Relaxed point defects in SrSbCs (P4/nmm)

Each is one defect in a periodic cell, named by the atoms that it adds and removes. Nearby atoms may have rearranged, and its site needn't be the most stable one. Unless it was free, the lattice is the bulk crystal's, which may come from another functional.

Sr in place of one Sb atom (Cs16Sb15Sr17, charge -4, atomic moments summing to 0.3 μB), relaxed in r2SCAN+rVV10:
48
Lattice="0 11.3443 -8.7952 11.3443 0 -8.7952 -11.3443 0 -8.7952" pbc="T T T"
Cs -1.691 9.638 -22.911
Cs 1.426 7.255 -20.897
Sb -1.498 4.319 -19.528
Sb -7.029 9.846 -19.53
Sb -1.465 9.882 -19.161
Sb 4.302 9.887 -19.181
Sr 1.393 4.159 -17.692
Sr -4.163 4.222 -17.558
Sr -1.399 7.008 -17.598
Sr 4.226 7.011 -17.602
Sr -7.123 7.18 -17.559
Sr -4.34 9.946 -17.599
Sr 1.422 9.908 -17.59
Sr 7.171 9.935 -17.594
Sb -4.254 7.093 -15.883
Sb 1.419 7.112 -15.914
Sb 7.073 7.073 -15.891
Sr 1.339 1.334 -15
Cs -7.045 4.302 -14.456
Cs -1.46 9.89 -14.507
Cs 4.247 9.93 -14.474
Cs 4.406 4.432 -14.164
Cs -1.576 4.452 -14.177
Cs -6.9 9.76 -14.174
Cs -4.086 1.423 -12.103
Cs 6.919 1.415 -12.123
Cs 1.408 6.931 -12.122
Cs 7.033 7.029 -12.018
Cs -4.263 7.085 -12.039
Cs 1.439 1.44 -11.454
Sb -1.506 9.837 -10.784
Sb -7.047 4.297 -10.716
Sb -1.461 4.299 -10.388
Sb 4.312 4.311 -10.359
Sr 9.98 1.388 -8.964
Sr 1.387 9.977 -8.963
Sr -7.185 1.393 -8.893
Sr -1.438 1.422 -8.79
Sr 4.283 1.42 -8.776
Sr -4.336 4.225 -8.804
Sr 1.418 4.281 -8.782
Sr -1.411 7.167 -8.801
Sb -4.234 1.418 -7.117
Sb 1.42 1.42 -7.14
Sb 7.07 1.395 -7.095
Sb 1.394 7.065 -7.096
Cs -1.412 4.24 -5.677
Cs 1.452 1.435 -3.404

One interstitial Cs atom (Cs39Sb38Sr38, charge +1), relaxed in r2SCAN+rVV10:
115
Lattice="-11.3443 11.3443 -8.7952 0 -17.0164 -8.7952 -5.6721 -5.6721 17.5905" pbc="T T T"
Cs -10.609 -4.251 -12.021
Cs -10.024 1.455 -12.036
Sb -7.084 -7.068 -10.575
Sb -12.818 -7.078 -10.492
Sr -1.402 -15.592 -8.777
Sr -4.242 -12.749 -8.791
Sr -7.076 -9.9 -8.817
Sr -9.929 -7.075 -8.829
Sr -4.242 -7.069 -8.831
Sr -7.09 -4.258 -8.783
Sr -9.942 -1.445 -8.839
Sr -9.937 4.203 -8.826
Sr -12.832 -4.257 -8.691
Sb -9.906 -9.893 -7.082
Sb -4.24 -9.895 -7.087
Sb -9.936 -4.257 -7.083
Sb -4.247 -4.255 -7.08
Sb -9.936 1.376 -7.106
Sb -9.924 7.021 -7.102
Cs -1.476 -12.673 -5.554
Cs -12.77 4.238 -5.554
Cs -7.1 4.164 -5.563
Cs -7.09 -12.741 -5.535
Cs -12.756 -7.114 -5.515
Cs -7.089 -7.095 -5.534
Cs -12.759 -1.399 -5.542
Cs -7.093 -1.42 -5.548
Cs -9.924 -9.926 -3.258
Cs -4.29 -9.922 -3.251
Cs -9.897 -4.252 -3.272
Cs -4.257 -4.253 -3.267
Cs -9.91 1.439 -3.274
Cs -4.243 1.414 -3.259
Cs -4.331 -15.6 -3.237
Cs -15.598 -9.932 -3.238
Cs -10.011 7.038 -3.242
Sb -12.733 -1.358 -1.753
Sb -12.773 -12.77 -1.696
Sb -7.139 -12.763 -1.703
Sb -1.49 -12.779 -1.699
Sb -12.757 -7.086 -1.697
Sb -7.118 -7.09 -1.71
Sb -1.442 -7.122 -1.731
Sb -7.063 -1.39 -1.743
Sb -1.397 -1.417 -1.696
Sb -12.738 4.291 -1.729
Sb -7.065 4.287 -1.748
Sr -12.742 -4.194 -0.089
Sr -4.291 -18.441 0.032
Sr -7.125 -15.626 -0.014
Sr -9.953 -12.773 0.046
Sr -4.31 -12.764 0.026
Sr -12.764 -9.927 0.005
Sr -7.122 -9.923 0.021
Sr -1.463 -9.943 0.019
Sr -15.577 -7.081 0.047
Sr -9.934 -7.082 0.038
Sr -4.272 -7.1 -0.002
Sr -1.421 -4.281 -0.02
Sr -7.085 -4.229 -0.027
Sr -15.55 -1.37 0.004
Sr -9.896 -1.366 -0.026
Sr -4.244 -1.406 0
Sr -7.063 1.449 -0.016
Sr -12.723 1.46 -0.001
Sr -9.898 4.282 -0.004
Sr -12.767 7.106 0.031
Sb -9.951 -15.667 1.702
Sb -4.293 -9.924 1.75
Sb -4.253 -4.255 1.715
Sb -15.567 -4.2 1.711
Sb -9.916 -4.192 1.694
Sb -4.236 1.434 1.737
Sb -9.89 1.454 1.719
Sb -4.325 -15.602 1.767
Sb -15.586 -9.927 1.783
Sb -9.948 -9.926 1.786
Sb -15.538 1.445 1.761
Cs -12.763 -13.466 3.234
Cs -7.055 -12.846 3.248
Cs -7.033 -6.998 3.238
Cs -12.736 -6.395 3.238
Cs -1.478 -1.508 3.236
Cs -7.071 -1.383 3.24
Cs -12.738 -1.336 3.231
Cs -7.089 -18.466 3.267
Cs -12.739 4.268 3.274
Cs -12.774 -9.933 4.391
Cs -9.816 -4.195 5.548
Cs -15.627 1.425 5.543
Cs -9.909 1.425 5.529
Cs -9.816 -15.674 5.558
Cs -4.248 -15.602 5.555
Cs -9.257 -9.921 5.573
Cs -4.178 -9.903 5.552
Cs -4.248 -4.252 5.558
Sb -12.766 -7.126 7.013
Sb -12.769 -1.488 7.021
Sb -7.058 -18.42 7.1
Sb -7.035 -12.737 7.092
Sb -7.034 -7.096 7.09
Sb -7.097 -1.445 7.061
Sr -12.769 1.346 8.696
Sr -7.06 -15.57 8.803
Sr -9.918 -7.115 8.754
Sr -4.212 -7.071 8.82
Sr -12.768 -4.3 8.762
Sr -7.071 -4.271 8.818
Sr -9.935 -1.469 8.774
Sr -15.593 4.243 8.844
Sr -7.032 -9.913 8.893
Sb -9.934 -4.299 10.498
Sb -4.25 -4.251 10.558
Cs -7.098 -12.762 12.052
Cs -7.094 -7.069 12.075

Cs in place of one Sr atom (Cs39Sb38Sr37, charge -1), relaxed in r2SCAN+rVV10:
114
Lattice="-11.3443 11.3443 -8.7952 0 -17.0164 -8.7952 -5.6721 -5.6721 17.5905" pbc="T T T"
Cs -9.915 1.4 -12.054
Cs -9.962 -4.252 -11.992
Sb -12.765 -7.095 -10.499
Sb -7.085 -7.096 -10.527
Sr -1.469 -15.598 -8.79
Sr -4.261 -12.762 -8.794
Sr -7.089 -9.927 -8.795
Sr -9.919 -7.098 -8.796
Sr -4.252 -7.099 -8.784
Sr -12.764 -4.253 -8.794
Sr -7.086 -4.258 -8.802
Sr -9.921 -1.416 -8.794
Sr -12.743 1.416 -8.805
Sr -9.921 4.246 -8.798
Sb -9.92 -9.928 -7.06
Sb -4.258 -9.929 -7.066
Sb -9.92 -4.256 -7.087
Sb -4.258 -4.253 -7.064
Sb -9.92 1.413 -7.057
Sb -9.927 7.093 -7.076
Cs -12.764 -7.055 -5.598
Cs -7.107 -12.774 -5.541
Cs -1.417 -12.782 -5.537
Cs -7.105 -7.087 -5.539
Cs -12.764 -1.438 -5.538
Cs -7.098 -1.432 -5.537
Cs -12.761 4.251 -5.547
Cs -7.089 4.263 -5.547
Cs -4.235 -15.593 -3.257
Cs -4.251 -9.934 -3.254
Cs -9.947 -4.251 -3.261
Cs -9.932 7.105 -3.257
Cs -15.506 -9.927 -3.242
Cs -10.011 -9.93 -3.243
Cs -4.252 -4.255 -3.244
Cs -9.942 1.418 -3.248
Cs -4.244 1.416 -3.25
Sb -12.761 -6.844 -1.878
Sb -7.097 -12.762 -1.723
Sb -1.414 -12.768 -1.717
Sb -7.092 -7.091 -1.721
Sb -1.412 -7.089 -1.728
Sb -12.766 -1.362 -1.73
Sb -7.092 -1.425 -1.728
Sb -1.412 -1.419 -1.72
Sb -12.766 4.27 -1.725
Sb -7.093 4.262 -1.74
Sr -4.265 -18.434 0.002
Sr -7.101 -15.588 -0.006
Sr -4.251 -12.757 0
Sr -9.967 -12.721 0
Cs -12.761 -9.922 -0.004
Sr -7.038 -9.927 0.008
Sr -15.555 -7.131 0
Sr -9.967 -7.132 -0.002
Sr -4.244 -7.092 0
Sr -7.1 -4.267 0
Sr -12.763 -4.204 -0.006
Sr -1.405 -4.244 -0.002
Sr -15.597 -1.417 0.001
Sr -9.93 -1.417 -0.006
Sr -4.262 -1.421 0.003
Sr -12.766 1.435 0.001
Sr -7.105 1.421 -0.022
Sr -9.922 4.261 -0.008
Sr -12.763 7.091 0.014
Sb -9.924 -15.592 1.72
Sb -4.256 -15.594 1.708
Sb -4.195 -9.927 1.729
Sb -15.596 -4.261 1.723
Sb -9.928 -4.261 1.718
Sb -4.252 -4.257 1.715
Sb -15.603 1.422 1.717
Sb -9.928 1.422 1.712
Sb -4.313 1.418 1.725
Sb -15.848 -9.924 1.879
Sb -9.68 -9.927 1.877
Cs -12.763 -12.673 3.244
Cs -12.76 -7.18 3.242
Cs -7.104 -1.408 3.249
Cs -12.764 4.219 3.202
Cs -7.075 -18.426 3.256
Cs -7.081 -12.753 3.264
Cs -7.088 -7.108 3.26
Cs -12.763 -1.4 3.263
Cs -1.421 -1.397 3.26
Cs -9.917 -15.586 5.542
Cs -4.24 -15.59 5.532
Cs -4.271 -9.928 5.537
Cs -9.933 -4.269 5.539
Cs -4.25 -4.251 5.536
Cs -15.579 1.416 5.538
Cs -9.944 1.418 5.535
Cs -9.891 -9.93 5.596
Sb -12.763 4.002 6.915
Sb -7.084 -18.432 7.077
Sb -7.09 -12.762 7.092
Sb -12.758 -7.096 7.063
Sb -7.091 -7.086 7.083
Sb -12.758 -1.477 7.072
Sb -7.089 -1.422 7.069
Sr -7.081 -15.61 8.802
Sr -7.092 -9.924 8.805
Sr -9.925 -7.088 8.804
Sr -4.26 -7.083 8.795
Sr -12.758 -4.273 8.81
Sr -7.088 -4.253 8.802
Sr -9.923 -1.424 8.796
Sr -12.761 1.366 8.789
Sr -15.557 4.295 8.796
Sb -9.92 -4.256 10.532
Sb -4.257 -4.254 10.532
Cs -7.077 -12.758 12.045
Cs -7.073 -7.093 12.051

One Cs vacancy (Cs37Sb38Sr38, charge -1), relaxed in r2SCAN+rVV10:
113
Lattice="-11.3443 11.3443 -8.7952 0 -17.0164 -8.7952 -5.6721 -5.6721 17.5905" pbc="T T T"
Cs -9.928 1.434 -12.037
Sb -12.841 -7.175 -10.502
Sb -7.007 -7.171 -10.504
Sr -12.729 -4.251 -8.951
Sr -1.418 -15.598 -8.851
Sr -9.922 -7.058 -8.948
Sr -7.125 -4.254 -8.949
Sr -9.928 -1.446 -8.943
Sr -4.23 -12.764 -8.78
Sr -7.069 -9.951 -8.773
Sr -4.229 -7.116 -8.773
Sr -9.931 4.257 -8.79
Sb -9.924 -9.896 -7.109
Sb -9.927 -4.254 -7.128
Sb -4.289 -4.261 -7.108
Sb -9.929 1.391 -7.098
Sb -9.93 7.103 -7.069
Sb -4.231 -9.948 -7.045
Cs -12.722 -7.052 -5.602
Cs -7.121 -7.059 -5.585
Cs -12.727 -1.456 -5.589
Cs -7.13 -1.455 -5.589
Cs -7.066 -12.766 -5.534
Cs -12.781 4.278 -5.537
Cs -7.08 4.279 -5.532
Cs -1.212 -12.968 -5.45
Cs -15.593 -9.916 -3.264
Cs -9.915 -9.911 -3.278
Cs -4.232 -9.949 -3.251
Cs -9.927 -4.258 -3.267
Cs -4.263 -4.25 -3.267
Cs -9.922 1.403 -3.27
Cs -4.272 1.409 -3.255
Cs -4.271 -15.599 -3.248
Cs -9.923 7.074 -3.241
Sb -12.746 -12.776 -1.76
Sb -12.744 -7.067 -1.774
Sb -1.436 -1.433 -1.755
Sb -7.115 -12.751 -1.722
Sb -1.502 -12.673 -1.702
Sb -7.113 -7.081 -1.746
Sb -1.42 -7.064 -1.718
Sb -12.756 -1.431 -1.739
Sb -7.079 -1.415 -1.741
Sb -12.757 4.231 -1.725
Sb -7.075 4.236 -1.722
Sr -12.754 -9.92 -0.069
Sr -15.592 -7.083 -0.06
Sr -4.274 -18.449 0.026
Sr -7.082 -15.592 -0.007
Sr -9.944 -12.763 0.021
Sr -4.283 -12.735 0.026
Sr -7.112 -9.91 -0.008
Sr -1.439 -9.894 0.031
Sr -9.942 -7.075 0.013
Sr -4.273 -7.081 -0.02
Sr -12.749 -4.267 0.008
Sr -7.096 -4.252 -0.02
Sr -1.431 -4.235 0.025
Sr -15.588 -1.432 -0.005
Sr -9.918 -1.415 -0.019
Sr -4.243 -1.427 0.013
Sr -12.76 1.401 -0.005
Sr -7.079 1.411 0.001
Sr -9.915 4.256 -0.007
Sr -12.775 7.063 0.019
Sb -15.591 -9.927 1.605
Sb -9.913 -15.601 1.725
Sb -4.218 -15.593 1.689
Sb -9.949 -9.917 1.721
Sb -4.294 -9.89 1.745
Sb -15.583 -4.267 1.721
Sb -4.275 -4.261 1.722
Sb -9.918 -4.235 1.719
Sb -15.595 1.4 1.722
Sb -9.921 1.414 1.72
Sb -4.237 1.41 1.72
Cs -7.103 -18.428 3.246
Cs -12.761 4.244 3.24
Cs -7.116 -12.76 3.261
Cs -12.98 -12.542 3.348
Cs -12.974 -7.306 3.349
Cs -7.103 -7.072 3.261
Cs -12.748 -1.442 3.261
Cs -7.08 -1.434 3.257
Cs -1.207 -1.203 3.347
Cs -9.952 -15.571 5.544
Cs -4.238 -15.588 5.521
Cs -9.905 -9.928 5.548
Cs -4.242 -9.94 5.549
Cs -9.96 -4.287 5.539
Cs -4.22 -4.223 5.536
Cs -15.598 1.408 5.542
Cs -9.931 1.423 5.553
Sb -7.097 -18.423 7.037
Sb -7.073 -12.779 7.074
Sb -7.08 -7.101 7.071
Sb -12.682 -7.005 7.089
Sb -12.771 -1.39 7.076
Sb -7.094 -1.413 7.062
Sr -15.597 4.246 8.737
Sr -7.084 -15.622 8.812
Sr -7.094 -9.94 8.794
Sr -9.906 -7.074 8.823
Sr -4.253 -7.107 8.79
Sr -7.092 -4.254 8.78
Sr -12.751 -4.225 8.819
Sr -9.925 -1.408 8.784
Sr -12.755 1.441 8.821
Sb -4.275 -4.286 10.532
Sb -9.908 -4.225 10.536
Cs -7.086 -7.089 12.035
Cs -7.088 -12.788 12.058
